Relaxed structures from a DFT study of a Si dangling bond (backed by three Si, a model of the Pb1 centre) near the interface of SiO2 on Si(001)

They can include metastable forms and reference structures, such as a clean host or a free molecule. Learned potentials proposed many of the starting structures, and made any amorphous part.

A reaction's end (H6O86Si166), relaxed in r2SCAN:
258
Lattice="12.1738 0 0 0 12.1738 0 -0.3008 0.1299 29.8115" pbc="T T T"
O 0.974 8.328 0.002
O 5.98 6.071 0.103
Si 9.366 11.252 0.11
O 3.818 1.391 0.215
Si 2.469 8.951 0.406
Si 2.267 0.926 0.54
O 10.425 10.094 0.48
Si 4.491 5.554 0.639
Si 11.735 7.679 0.633
Si 7.122 10.568 0.63
Si 5.297 1.923 0.7
Si 11.915 3.912 0.733
Si 7.468 6.619 0.673
Si 9.567 3.287 0.894
O 9.882 0.31 1.009
Si 2.329 10.984 1.683
Si 3.525 7.342 1.825
Si 6.121 0.081 1.926
Si 1.121 2.436 1.95
Si 7.21 8.591 1.934
Si 10.915 9.434 1.924
Si 8.421 4.968 2.037
Si 12.108 5.871 1.985
Si 4.828 3.738 2.072
Si 9.667 1.397 2.219
Si 4.18 11.562 3.148
Si 5.332 8.011 3.243
Si 0.521 10.419 3.166
Si 2.925 3.142 3.317
Si 1.771 6.643 3.261
Si 9.046 9.095 3.332
Si 7.811 0.69 3.436
Si 11.588 1.784 3.45
Si 6.65 4.287 3.412
Si 10.254 5.557 3.389
Si 1.13 8.551 4.546
Si 3.551 1.222 4.565
Si 5.997 6.181 4.646
Si 4.757 9.806 4.631
Si 10.881 3.68 4.695
Si 2.369 4.919 4.724
Si 8.447 10.963 4.672
Si -0.043 12.111 4.725
Si 7.21 2.483 4.79
Si 9.657 7.345 4.762
Si 1.784 0.612 6.021
Si 5.336 1.837 6.024
Si 0.525 4.308 6.049
Si 4.205 5.531 6.042
Si 11.526 7.973 6.022
Si 2.934 9.159 5.976
Si 6.599 10.371 6.014
Si 10.266 11.559 6.05
Si 9.069 3.075 6.082
Si 7.805 6.738 6.063
Si 9.672 1.231 7.402
Si 1.146 2.457 7.372
Si 4.779 3.679 7.386
Si 8.432 4.905 7.417
Si -0.07 6.137 7.394
Si 3.57 7.356 7.382
Si 7.207 8.562 7.413
Si 10.882 9.758 7.422
Si 2.361 10.968 7.384
Si 5.989 12.197 7.383
Si 7.825 0.64 8.738
Si 11.497 1.859 8.748
Si 2.959 3.081 8.744
Si 6.602 4.274 8.762
Si 10.273 5.524 8.753
Si 1.755 6.728 8.752
Si 5.391 7.941 8.772
Si 9.045 9.147 8.777
Si 0.533 10.396 8.762
Si 4.175 11.575 8.752
Si -0.073 0.055 10.122
Si 3.563 1.248 10.097
Si 7.234 2.461 10.119
Si 10.899 3.695 10.111
Si 2.374 4.901 10.117
Si 5.988 6.095 10.138
Si 9.638 7.307 10.141
Si 1.125 8.551 10.098
Si 4.786 9.768 10.123
Si 8.436 10.999 10.106
Si 2.949 9.139 11.45
Si 1.747 0.663 11.488
Si 5.393 1.847 11.453
Si 9.063 3.105 11.472
Si 0.568 4.279 11.479
Si 4.171 5.497 11.527
Si 7.816 6.681 11.514
Si 11.48 7.928 11.464
Si 6.611 10.398 11.469
Si 10.26 11.628 11.462
Si 9.681 1.3 12.829
Si -0.033 6.104 12.818
Si 7.188 8.55 12.797
Si 10.832 9.768 12.776
Si 2.333 10.963 12.777
Si 5.996 12.226 12.836
Si 1.187 2.486 12.899
Si 4.808 3.64 12.857
Si 8.446 4.867 12.926
Si 3.532 7.349 12.863
Si 8.99 9.199 14.129
Si 0.5 10.326 14.099
Si 4.141 11.554 14.142
Si 7.829 0.75 14.169
Si 11.497 1.905 14.22
Si 10.356 5.513 14.196
Si 5.374 7.98 14.177
Si 3.051 3.013 14.295
Si 6.579 4.227 14.289
Si 1.737 6.698 14.261
Si 9.721 7.403 15.448
Si 8.369 11.068 15.446
Si -0.099 12.156 15.428
Si 5.977 6.165 15.502
Si 3.591 1.103 15.639
Si 10.926 3.714 15.648
Si 2.507 4.892 15.613
Si 1.051 8.548 15.57
Si 4.775 9.784 15.564
Si 7.153 2.394 15.759
Si 7.944 6.592 16.665
Si 10.279 11.442 16.732
Si 1.774 0.108 16.819
Si 2.83 9.357 16.833
Si 6.443 10.929 16.791
Si 8.893 3.555 16.901
Si 0.685 4.326 16.939
Si 11.251 8.466 16.9
Si 5.54 1.051 17.01
Si 4.306 5.576 17.03
O 8.294 5.066 17.147
O 10.732 9.962 17.27
O 2.322 10.826 17.338
O 0.404 5.787 17.606
H 4.796 4.354 17.736
H 10.034 0.157 17.899
O 7.846 7.625 17.926
O 1.26 0.771 18.216
O 1.042 3.359 18.209
O 3.066 8.428 18.178
O 6.891 10.163 18.188
O 9.24 3.104 18.44
O 11.349 7.849 18.411
Si 4.142 7.305 18.668
Si 7.029 8.679 18.829
Si 11.717 6.348 18.851
O 10.377 5.471 18.997
O 5.535 8.082 18.978
Si 1.586 2.099 19.06
Si 4.611 1.351 19.211
O 3.198 2.192 19.249
Si 9.675 4.153 19.607
O 4.335 12.023 19.809
O 3.712 6.721 20.146
O 5.622 2.144 20.202
O 0.43 6.33 20.182
O 7.834 8.815 20.22
O 8.402 4.644 20.444
O 0.793 1.985 20.468
O 10.767 3.424 20.512
H 2.138 11.009 20.585
O 6.065 5.72 20.802
O 10.594 0.878 21.143
O 8.004 1.478 21.075
H 2.411 7.968 21.109
O 8.719 11.15 21.126
Si 3.467 11.392 21.053
Si 11.541 2.202 21.198
Si 4.702 6.359 21.401
Si 6.556 2.035 21.518
Si 7.268 4.93 21.534
Si 8.125 9.704 21.541
Si 9.111 0.447 21.649
Si 0.545 6.935 21.672
O 4.212 10.098 21.68
O 1.728 8.027 21.785
O 6.733 3.521 22.134
O 11.325 7.645 22.058
O 3.351 0.352 22.206
O 5.071 7.703 22.207
O 3.998 5.246 22.333
O 6.726 9.83 22.33
O 9.203 9.039 22.523
O 5.868 1.073 22.638
O 0.778 5.664 22.646
Si 5.239 9.263 22.595
O 11.778 2.651 22.735
O 7.776 5.849 22.769
Si 4.342 1.135 23.209
O 3.904 2.685 23.169
O 9.967 4.574 23.203
Si 10.398 8.237 23.227
O 9.023 0.538 23.265
Si 3.875 4.23 23.588
Si 10.995 3.514 23.86
Si 8.955 5.655 23.863
O 9.743 7.04 24.11
Si 1.075 5.301 24.184
O 11.295 9.15 24.226
O 4.98 9.433 24.194
O 2.452 4.489 24.297
O 11.294 0.239 24.461
Si 9.843 0.935 24.591
O 4.25 0.45 24.681
O -0.098 4.327 24.748
O 5.043 4.51 24.682
O 10.088 2.523 24.756
O 1.144 6.665 25.03
O 1.698 11.996 24.959
O 4.804 7.052 25.128
O 8.385 5.112 25.265
Si 5.434 8.506 25.449
O 7.062 8.491 25.598
Si 0.221 12.161 25.604
Si 11.181 9.38 25.835
Si 3.088 12.277 25.757
O 9.058 0.441 25.89
Si 4.944 5.62 25.858
O 9.587 9.428 26.092
O -0.243 10.754 26.301
Si 1.119 7.376 26.479
O 2.262 8.523 26.502
O 0.315 1.321 26.562
O 11.864 8.136 26.637
Si 8.071 9.263 26.614
O 2.913 1.397 26.727
Si 7.747 5.074 26.742
O 3.312 11.006 26.727
O 3.673 5.257 26.767
O 6.279 5.746 26.751
O 7.451 10.749 26.812
O 4.821 8.973 26.878
O 7.457 3.551 27.182
Si 8.274 12.092 27.18
Si 3.325 9.48 27.254
Si 1.56 1.929 27.454
O 1.751 3.55 27.613
O 1.382 6.209 27.593
O 7.268 1.034 27.756
Si 2.476 5.008 27.812
O 8.733 5.873 27.757
O 8.17 8.469 28.018
Si 7.285 2.515 28.401
O 9.323 11.726 28.356
Si 8.741 7.151 28.788
O 3.023 9.385 28.844
O 1.275 1.211 28.881
H -0.159 4.282 29.135
O 5.893 2.612 29.241
H 6.031 10.481 29.2
O 8.562 2.797 29.346
O 3.161 5.155 29.276
O 10.271 7.424 29.321

A reaction's end (H6O86Si166), relaxed in r2SCAN:
258
Lattice="12.1738 0 0 0 12.1738 0 -0.3008 0.1299 29.8115" pbc="T T T"
O 0.961 8.306 -0.002
O 5.982 6.088 0.109
Si 9.269 11.221 0.116
O 3.885 1.292 0.313
Si 6.978 10.471 0.28
Si 2.458 8.919 0.396
O 10.339 10.052 0.478
Si 2.299 0.917 0.564
Si 4.5 5.556 0.635
Si 11.72 7.668 0.629
Si 5.361 1.935 0.657
Si 11.905 3.906 0.721
Si 7.462 6.666 0.68
Si 9.548 3.28 0.883
O 9.872 0.272 1.01
Si 6.516 0.1 1.644
Si 2.231 10.952 1.665
Si 3.523 7.335 1.829
Si 1.127 2.439 1.941
Si 7.199 8.695 1.878
Si 10.852 9.409 1.911
Si 8.422 4.987 2.022
Si 12.1 5.862 1.985
Si 4.848 3.727 2.057
Si 9.687 1.38 2.196
H 5.102 11.86 2.382
Si 5.352 8.025 3.203
Si 0.448 10.396 3.173
Si 2.929 3.155 3.298
Si 1.763 6.638 3.258
Si 9.006 9.071 3.331
Si 3.875 11.47 3.323
Si 11.594 1.783 3.442
Si 6.656 4.3 3.402
Si 10.248 5.551 3.391
Si 7.845 0.696 3.456
Si 1.105 8.537 4.546
Si 3.507 1.263 4.607
Si 5.996 6.195 4.629
Si 10.872 3.673 4.692
Si 2.367 4.919 4.724
Si 4.742 9.746 4.67
Si 8.441 10.945 4.669
Si 12.104 12.108 4.727
Si 7.203 2.495 4.782
Si 9.649 7.339 4.766
Si 1.744 0.607 6.046
Si 5.339 1.835 6.028
Si 0.517 4.302 6.046
Si 4.207 5.534 6.033
Si 11.512 7.961 6.032
Si 2.9 9.133 5.998
Si 6.592 10.378 6.021
Si 9.059 3.074 6.085
Si 7.798 6.733 6.062
Si 10.245 11.553 6.059
Si 9.658 1.229 7.406
Si 1.126 2.461 7.388
Si 4.773 3.681 7.383
Si 8.423 4.904 7.42
Si 12.098 6.128 7.399
Si 3.558 7.338 7.397
Si 7.198 8.558 7.412
Si 10.874 9.752 7.426
Si 2.348 10.96 7.394
Si 5.977 12.195 7.392
Si 7.815 0.639 8.745
Si 2.952 3.079 8.745
Si 11.479 1.857 8.758
Si 6.595 4.271 8.765
Si 10.264 5.521 8.757
Si 1.744 6.715 8.764
Si 5.383 7.938 8.775
Si 9.035 9.144 8.779
Si 0.521 10.39 8.771
Si 4.163 11.572 8.759
Si -0.083 0.052 10.128
Si 3.554 1.246 10.101
Si 7.224 2.459 10.124
Si 10.887 3.694 10.119
Si 2.367 4.893 10.127
Si 5.981 6.092 10.14
Si 9.631 7.305 10.143
Si 1.117 8.544 10.104
Si 4.778 9.764 10.127
Si 8.428 10.996 10.11
Si 1.739 0.661 11.492
Si 5.384 1.844 11.456
Si 9.053 3.103 11.478
Si 0.559 4.274 11.485
Si 4.165 5.494 11.531
Si 7.809 6.677 11.517
Si 11.472 7.925 11.469
Si 2.942 9.136 11.454
Si 6.604 10.394 11.472
Si 10.251 11.624 11.467
Si 9.674 1.297 12.832
Si -0.039 6.101 12.822
Si 7.182 8.547 12.799
Si 10.826 9.766 12.78
Si 2.326 10.961 12.78
Si 5.989 12.222 12.838
Si 1.18 2.482 12.905
Si 4.803 3.637 12.861
Si 8.439 4.865 12.93
Si 3.527 7.347 12.867
Si 8.984 9.195 14.132
Si 0.494 10.325 14.103
Si 4.135 11.551 14.144
Si 7.823 0.747 14.171
Si 11.49 1.901 14.224
Si 10.351 5.51 14.199
Si 5.368 7.978 14.18
Si 3.046 3.011 14.297
Si 6.574 4.225 14.292
Si 1.731 6.696 14.264
Si 8.365 11.066 15.447
Si -0.104 12.154 15.434
Si 5.974 6.164 15.506
Si 9.716 7.401 15.451
Si 3.588 1.101 15.64
Si 10.922 3.711 15.65
Si 2.504 4.89 15.613
Si 1.046 8.546 15.573
Si 4.77 9.783 15.565
Si 7.149 2.392 15.759
Si 7.941 6.59 16.67
Si 10.274 11.44 16.736
Si 1.773 0.107 16.822
Si 2.825 9.355 16.835
Si 6.438 10.929 16.791
Si 8.889 3.553 16.901
Si 0.684 4.323 16.939
Si 11.246 8.463 16.904
Si 5.538 1.051 17.01
Si 4.303 5.573 17.032
O 8.289 5.063 17.149
O 10.725 9.958 17.272
O 2.318 10.824 17.34
O 0.401 5.787 17.597
H 4.793 4.349 17.735
H 10.027 0.153 17.904
O 7.845 7.624 17.93
O 1.266 0.774 18.218
O 1.045 3.361 18.211
O 3.062 8.425 18.179
O 6.889 10.163 18.186
O 9.238 3.099 18.438
O 11.347 7.845 18.413
Si 4.141 7.303 18.668
Si 11.718 6.344 18.848
Si 7.028 8.681 18.831
O 10.381 5.464 18.992
O 5.533 8.083 18.975
Si 1.592 2.103 19.063
Si 4.617 1.355 19.213
O 3.205 2.199 19.25
Si 9.677 4.147 19.605
O 4.339 12.027 19.805
O 3.715 6.718 20.145
O 5.637 2.143 20.198
O 0.439 6.321 20.173
O 7.833 8.824 20.221
O 8.404 4.641 20.439
O 0.801 1.986 20.47
O 10.771 3.417 20.506
H 2.147 11.008 20.587
O 6.072 5.727 20.794
O 8.022 1.5 21.09
H 2.431 7.957 21.096
O 8.705 11.167 21.125
Si 3.477 11.392 21.052
O 10.604 0.874 21.151
Si 11.547 2.201 21.2
Si 4.709 6.358 21.399
Si 6.566 2.044 21.52
Si 7.274 4.937 21.529
Si 8.13 9.713 21.541
Si 9.118 0.453 21.661
Si 0.557 6.939 21.659
O 4.229 10.1 21.671
O 1.739 8.033 21.762
O 11.339 7.656 22.037
O 6.729 3.533 22.132
O 3.363 0.352 22.205
O 5.071 7.703 22.205
O 4.01 5.241 22.329
O 6.737 9.82 22.343
O 9.228 9.06 22.508
O 5.88 1.078 22.636
O 0.791 5.673 22.64
Si 5.244 9.262 22.596
O 11.786 2.661 22.732
O 7.787 5.863 22.755
Si 4.354 1.134 23.21
O 3.911 2.682 23.172
O 9.976 4.587 23.192
Si 10.42 8.253 23.209
O 9.038 0.534 23.277
Si 3.883 4.228 23.587
Si 8.968 5.674 23.847
Si 11.001 3.525 23.855
O 9.761 7.056 24.088
Si 1.085 5.308 24.178
O 11.326 9.157 24.208
O 4.972 9.433 24.191
O 2.46 4.491 24.292
O 11.315 0.263 24.47
Si 9.856 0.946 24.602
O 4.268 0.445 24.679
O 10.092 2.538 24.749
O -0.092 4.338 24.742
O 5.051 4.508 24.681
O 1.161 6.671 25.023
O 1.714 12.007 24.964
O 4.816 7.05 25.122
O 8.4 5.147 25.254
Si 5.438 8.508 25.445
O 7.066 8.493 25.577
Si 0.238 12.167 25.611
Si 11.196 9.384 25.818
Si 3.108 12.279 25.759
O 9.086 0.46 25.91
Si 4.955 5.621 25.855
O 9.6 9.432 26.053
O -0.229 10.755 26.294
Si 1.13 7.385 26.471
O 2.27 8.532 26.494
O 0.339 1.316 26.587
O 11.873 8.14 26.625
Si 8.086 9.267 26.584
O 2.941 1.409 26.718
Si 7.762 5.078 26.728
O 3.32 11.012 26.735
O 3.683 5.262 26.764
O 6.288 5.739 26.75
O 7.472 10.754 26.766
O 4.824 8.969 26.875
O 7.491 3.542 27.13
Si 8.28 12.092 27.183
Si 3.335 9.484 27.256
Si 1.592 1.935 27.454
O 1.765 3.556 27.613
O 1.392 6.217 27.587
O 7.255 1.037 27.729
Si 2.485 5.017 27.807
O 8.734 5.853 27.77
O 8.2 8.453 27.972
Si 7.272 2.523 28.354
O 9.311 11.737 28.373
Si 8.738 7.149 28.779
O 3.002 9.378 28.841
O 1.35 1.222 28.892
O 5.851 2.667 29.149
H -0.155 4.281 29.129
O 8.515 2.796 29.349
O 3.167 5.161 29.274
O 10.272 7.4 29.312

A reaction's end (H6O86Si166), relaxed in HSE06:
258
Lattice="12.1738 0 0 0 12.1738 0 -0.3008 0.1299 29.8115" pbc="T T T"
O 0.971 8.331 0.036
O 5.984 6.082 0.134
Si 9.372 11.263 0.135
O 3.824 1.378 0.255
Si 2.466 8.956 0.422
O 10.435 10.116 0.516
Si 2.272 0.925 0.571
Si 5.303 1.917 0.724
Si 4.494 5.56 0.65
Si 7.47 6.626 0.698
Si 11.729 7.686 0.657
Si 7.131 10.572 0.658
Si 11.913 3.913 0.77
Si 9.567 3.297 0.93
O 9.869 0.331 1.024
Si 2.331 10.983 1.707
Si 3.525 7.345 1.839
Si 10.917 9.44 1.949
Si 6.123 0.078 1.953
Si 1.123 2.436 1.976
Si 12.106 5.878 2.008
Si 7.212 8.596 1.958
Si 4.829 3.741 2.081
Si 8.421 4.978 2.065
Si 9.664 1.403 2.243
Si 0.526 10.418 3.188
Si 4.181 11.561 3.167
Si 2.928 3.146 3.331
Si 1.773 6.646 3.276
Si 5.33 8.014 3.257
Si 6.646 4.289 3.427
Si 10.255 5.563 3.41
Si 9.048 9.097 3.353
Si 7.811 0.691 3.459
Si 11.589 1.782 3.467
Si 3.552 1.224 4.574
Si 1.133 8.551 4.56
Si 4.757 9.806 4.646
Si 10.882 3.681 4.705
Si 2.371 4.922 4.736
Si 5.996 6.184 4.655
Si 8.447 10.963 4.689
Si -0.044 12.111 4.741
Si 7.208 2.487 4.804
Si 9.658 7.349 4.781
Si 1.786 0.614 6.029
Si 5.334 1.837 6.032
Si 11.529 7.976 6.034
Si 2.935 9.159 5.987
Si 6.599 10.371 6.025
Si 9.069 3.077 6.089
Si 0.525 4.309 6.056
Si 4.206 5.533 6.051
Si 7.803 6.74 6.071
Si 10.265 11.559 6.062
Si 9.671 1.233 7.405
Si 1.146 2.458 7.375
Si 4.779 3.68 7.389
Si 8.432 4.907 7.42
Si -0.07 6.138 7.399
Si 3.57 7.357 7.388
Si 7.207 8.562 7.419
Si 10.883 9.759 7.429
Si 2.361 10.97 7.389
Si 5.988 12.198 7.387
Si 7.824 0.642 8.738
Si 11.496 1.862 8.746
Si 2.958 3.081 8.743
Si 6.602 4.274 8.761
Si 10.273 5.525 8.752
Si 1.755 6.728 8.752
Si 5.391 7.941 8.774
Si 9.045 9.146 8.778
Si 0.533 10.399 8.764
Si 4.174 11.577 8.752
Si -0.075 0.058 10.118
Si 3.562 1.249 10.093
Si 7.233 2.461 10.114
Si 10.898 3.696 10.107
Si 2.373 4.901 10.113
Si 5.988 6.094 10.133
Si 9.637 7.306 10.137
Si 1.123 8.551 10.093
Si 4.785 9.769 10.118
Si 8.436 11.001 10.101
Si 5.391 1.849 11.444
Si 2.948 9.14 11.44
Si 1.745 0.665 11.48
Si 9.062 3.105 11.463
Si 0.568 4.278 11.47
Si 4.17 5.496 11.517
Si 7.815 6.678 11.506
Si 11.479 7.928 11.455
Si 6.61 10.4 11.459
Si 10.258 11.631 11.454
Si 9.679 1.301 12.818
Si 4.804 3.64 12.846
Si -0.035 6.103 12.803
Si 3.53 7.348 12.846
Si 7.187 8.551 12.778
Si 10.831 9.77 12.76
Si 2.33 10.963 12.761
Si 5.997 12.227 12.823
Si 1.185 2.486 12.889
Si 8.443 4.863 12.915
Si 8.988 9.202 14.106
Si 0.499 10.325 14.081
Si 4.139 11.556 14.118
Si 7.827 0.753 14.155
Si 11.495 1.904 14.206
Si 10.355 5.51 14.177
Si 1.736 6.697 14.24
Si 5.373 7.98 14.153
Si 3.049 3.014 14.283
Si 6.575 4.224 14.275
Si 9.718 7.405 15.417
Si 8.37 11.069 15.424
Si -0.101 12.152 15.408
Si 5.975 6.167 15.478
Si 1.053 8.545 15.547
Si 4.772 9.787 15.53
Si 3.589 1.099 15.616
Si 10.922 3.713 15.63
Si 2.502 4.896 15.595
Si 7.144 2.392 15.744
Si 7.942 6.598 16.635
Si 10.282 11.432 16.71
Si 1.776 0.098 16.794
Si 2.836 9.353 16.804
Si 6.438 10.928 16.757
Si 8.884 3.56 16.877
Si 0.683 4.319 16.922
Si 11.251 8.457 16.868
Si 5.531 1.04 16.991
Si 4.307 5.574 17.003
O 8.291 5.071 17.107
O 10.737 9.951 17.234
O 2.327 10.819 17.304
O 0.4 5.766 17.607
H 4.795 4.347 17.699
H 10.038 0.138 17.883
O 7.848 7.633 17.891
O 3.084 8.42 18.141
O 1.267 0.757 18.192
O 1.054 3.335 18.17
O 6.878 10.158 18.15
O 9.214 3.114 18.418
O 11.34 7.835 18.374
Si 4.153 7.3 18.642
Si 11.701 6.341 18.835
Si 7.031 8.682 18.797
Si 1.586 2.084 19.036
O 10.364 5.465 18.981
O 5.546 8.07 18.95
Si 4.602 1.326 19.204
O 3.196 2.177 19.234
Si 9.663 4.149 19.589
O 4.311 12.011 19.817
O 3.727 6.72 20.122
O 5.628 2.105 20.186
O 0.395 6.333 20.175
O 7.837 8.833 20.185
O 0.78 1.976 20.435
O 8.405 4.641 20.445
O 10.755 3.404 20.476
H 2.123 11.005 20.619
O 6.082 5.736 20.802
O 10.588 0.871 21.14
O 7.998 1.461 21.098
H 2.406 7.949 21.068
O 8.719 11.145 21.138
Si 3.455 11.391 21.073
Si 11.533 2.194 21.173
Si 4.708 6.359 21.383
Si 6.546 2.02 21.513
Si 7.268 4.921 21.53
Si 8.119 9.697 21.522
Si 9.113 0.437 21.663
Si 0.532 6.96 21.651
O 1.705 8.062 21.715
O 4.206 10.108 21.706
O 6.714 3.514 22.102
O 11.322 7.666 22.059
O 3.346 0.358 22.219
O 5.044 7.701 22.204
O 4.009 5.235 22.302
O 6.719 9.808 22.305
O 9.187 9.021 22.505
O 5.856 1.081 22.646
O 0.793 5.703 22.633
Si 5.234 9.255 22.597
O 11.773 2.656 22.703
O 7.769 5.814 22.783
Si 4.333 1.142 23.221
O 3.897 2.69 23.18
O 9.969 4.571 23.207
Si 10.381 8.237 23.222
O 9.043 0.529 23.278
Si 3.88 4.24 23.571
Si 11.008 3.512 23.842
Si 8.954 5.641 23.87
O 9.729 7.034 24.094
Si 1.083 5.319 24.163
O 11.262 9.151 24.231
O 5 9.42 24.198
O 2.463 4.518 24.274
O 11.307 0.244 24.484
Si 9.857 0.937 24.602
O 4.241 0.463 24.695
O 10.111 2.523 24.747
O -0.079 4.328 24.713
O 5.045 4.529 24.661
O 1.148 6.67 25.028
O 1.699 11.998 24.981
O 4.804 7.058 25.162
O 8.406 5.109 25.284
Si 5.436 8.511 25.47
O 7.059 8.504 25.636
Si 0.225 12.154 25.628
Si 11.177 9.371 25.842
Si 3.087 12.282 25.775
O 9.072 0.455 25.907
Si 4.948 5.613 25.859
O 9.59 9.415 26.124
O -0.244 10.742 26.303
Si 1.127 7.372 26.477
O 2.263 8.523 26.515
O 0.323 1.303 26.599
O 11.873 8.129 26.631
Si 8.075 9.271 26.645
O 6.285 5.729 26.743
O 3.306 11.009 26.74
O 2.913 1.394 26.751
Si 7.757 5.075 26.755
O 3.687 5.22 26.767
O 7.472 10.762 26.834
O 4.812 8.988 26.889
O 7.47 3.559 27.213
Si 8.295 12.104 27.199
Si 3.318 9.485 27.267
Si 1.565 1.924 27.482
O 1.756 3.545 27.639
O 1.4 6.201 27.581
O 7.294 1.046 27.776
Si 2.489 5.001 27.816
O 8.724 5.89 27.772
O 8.168 8.48 28.049
Si 7.297 2.522 28.429
O 9.332 11.733 28.381
Si 8.738 7.159 28.81
O 1.287 1.215 28.912
O 3.01 9.391 28.856
H -0.165 4.276 29.171
H 6.041 10.486 29.23
O 5.904 2.595 29.267
O 3.175 5.173 29.276
O 10.263 7.429 29.35
O 8.562 2.82 29.38
